Relaxed structures from a DFT study of the reaction H(g) + Cl* → HCl(g) (abstraction by a radical) at a surface C atom on otherwise H-covered diamond(111)

They can include metastable forms and reference structures, such as a clean host or a free molecule. Learned potentials proposed many of the starting structures, and made any amorphous part.

A slab (C96ClH31), relaxed in r2SCAN+rVV10 with the first 48 atoms held:
128
Lattice="10.0618 0 0 -5.0309 8.7138 0 0 0 22.5" pbc="T T F"
H 1.258 0.726 6
H 3.773 0.726 6
H 6.289 0.726 6
H 8.804 0.726 6
H 0 2.905 6
H 2.515 2.905 6
H 5.031 2.905 6
H 7.546 2.905 6
H -1.258 5.083 6
H 1.258 5.083 6
H 3.773 5.083 6
H 6.289 5.083 6
H -2.515 7.261 6
H 0 7.261 6
H 2.515 7.261 6
H 5.031 7.261 6
C 1.258 0.726 7.08
C 3.773 0.726 7.08
C 6.289 0.726 7.08
C 8.804 0.726 7.08
C 0 2.905 7.08
C 2.515 2.905 7.08
C 5.031 2.905 7.08
C 7.546 2.905 7.08
C -1.258 5.083 7.08
C 1.258 5.083 7.08
C 3.773 5.083 7.08
C 6.289 5.083 7.08
C -2.515 7.261 7.08
C 0 7.261 7.08
C 2.515 7.261 7.08
C 5.031 7.261 7.08
C 0 0 7.593
C 2.515 0 7.593
C 5.031 0 7.593
C 7.546 0 7.593
C -1.258 2.179 7.593
C 1.258 2.179 7.593
C 3.773 2.179 7.593
C 6.289 2.179 7.593
C -2.515 4.357 7.593
C 0 4.357 7.593
C 2.515 4.357 7.593
C 5.031 4.357 7.593
C -3.773 6.535 7.593
C -1.258 6.535 7.593
C 1.258 6.535 7.593
C 3.773 6.535 7.593
C 0 0 9.133
C 2.515 0 9.136
C 5.031 0 9.133
C 7.546 0 9.133
C -1.258 2.178 9.133
C 1.258 2.178 9.136
C 3.773 2.178 9.136
C 6.289 2.179 9.133
C -2.516 4.357 9.132
C 0 4.357 9.136
C 2.515 4.357 9.136
C 5.031 4.357 9.136
C -3.773 6.535 9.132
C -1.258 6.535 9.132
C 1.258 6.535 9.133
C 3.773 6.535 9.133
C -0.001 1.452 9.647
C 2.515 1.456 9.65
C 5.032 1.452 9.647
C 7.546 1.452 9.646
C -1.258 3.631 9.645
C 1.261 3.629 9.65
C 3.77 3.629 9.65
C 6.29 3.631 9.645
C -2.516 5.809 9.645
C -0.001 5.81 9.645
C 2.515 5.81 9.647
C 5.031 5.81 9.645
C -3.774 7.987 9.645
C -1.257 7.987 9.645
C 1.258 7.988 9.646
C 3.773 7.988 9.646
C 2.516 1.445 11.21
C -0.002 1.451 11.192
C 5.033 1.451 11.192
C 7.546 1.452 11.193
C -1.259 3.632 11.189
C 1.252 3.634 11.21
C 3.779 3.634 11.21
C 6.29 3.631 11.189
C -2.515 5.809 11.192
C -0.001 5.81 11.189
C 2.515 5.811 11.192
C 5.032 5.81 11.189
C -3.773 7.986 11.189
C -1.258 7.986 11.189
C 1.258 7.988 11.193
C 3.773 7.988 11.193
C 1.252 0.719 11.684
C 3.779 0.719 11.684
C 6.29 0.726 11.68
C 8.803 0.726 11.68
C -0.009 2.903 11.684
C 2.515 2.905 11.679
C 5.039 2.903 11.684
C 7.546 2.905 11.678
C -1.258 5.083 11.678
C 1.255 5.092 11.684
C 3.776 5.092 11.684
C 6.289 5.083 11.678
C -2.515 7.261 11.678
C 0 7.261 11.678
C 2.515 7.263 11.68
C 5.032 7.261 11.678
H 1.246 0.707 12.783
H 3.785 0.706 12.782
H 6.288 0.727 12.784
H 8.806 0.727 12.784
H -0.022 2.904 12.782
H 5.053 2.904 12.783
H 7.546 2.908 12.782
H -1.256 5.082 12.781
H 1.247 5.104 12.782
H 3.784 5.104 12.783
H 6.287 5.082 12.782
H -2.515 7.264 12.782
H -0.003 7.26 12.782
H 2.515 7.261 12.784
H 5.033 7.26 12.782
Cl 2.515 2.904 13.553
